Relaxed crystal structures

AgCu2TaTe2Se2 (Cmm2), relaxed in r2SCAN:
{"group": "Cmm2", "cell": {"a": 8.189, "b": 8.393, "c": 6.225}, "sites": [["Ta", "2a", 0, 0, 0], ["Ag", "2a", 0, 0, 0.5022], ["Cu", "4c", 0.25, 0.25, 0.9962], ["Te", "4d", 0.27, 0, 0.2383], ["Se", "4e", 0, 0.2424, 0.7822]]}

Ag3TaTe2Se2 (Cmm2), relaxed in r2SCAN:
{"group": "Cmm2", "cell": {"a": 8.686, "b": 9.237, "c": 6.319}, "sites": [["Ta", "2a", 0, 0, 0], ["Ag", "2a", 0, 0, 0.4968], ["Ag", "4c", 0.25, 0.25, 1.0062], ["Te", "4d", 0.2559, 0, 0.2442], ["Se", "4e", 0, 0.2156, 0.7747]]}

Ag3TaTe4 (P-43m), relaxed in SCAN:
{"group": "P-43m", "cell": {"a": 6.349}, "sites": [["Ta", "1a", 0, 0, 0], ["Ag", "3d", 0.5, 0, 0], ["Te", "4e", 0.2437, 0.2437, 0.2437]]}

Ag3TaTe3Se (R3m), relaxed in r2SCAN:
{"group": "R3m", "cell": {"a": 8.886, "c": 11.421}, "sites": [["Ta", "3a", 0, 0, 0], ["Se", "3a", 0, 0, 0.2136], ["Ag", "9b", 0.832, 0.168, 0.1655], ["Te", "9b", 0.8343, 0.1657, 0.9232]]}

Ag3TaTe3Se (Cmc21), relaxed in r2SCAN:
{"group": "Cmc2_1", "cell": {"a": 8.899, "b": 9.187, "c": 12.773}, "sites": [["Ta", "4a", 0, 0.9856, 0], ["Se", "4a", 0, 0.2064, 0.1058], ["Te", "4a", 0, 0.7521, 0.128], ["Te", "8b", 0.2481, 0.9831, 0.8789], ["Ag", "4a", 0, 1.0011, 0.2509], ["Ag", "8b", 0.2536, 0.2341, -0.0011]]}

Ag3TaTe3Se (Pmn21), relaxed in r2SCAN:
{"group": "Pmn2_1", "cell": {"a": 8.743, "b": 7.712, "c": 7.313}, "sites": [["Ta", "2a", 0, 0.8253, 0.01], ["Ag", "2a", 0, 0.1404, 0.4962], ["Ag", "4b", 0.2578, 0.3199, 1.0039], ["Se", "2a", 0, 0.8266, 0.3379], ["Te", "2a", 0, 0.1411, 0.8782], ["Te", "4b", 0.2558, 0.334, 0.3835]]}
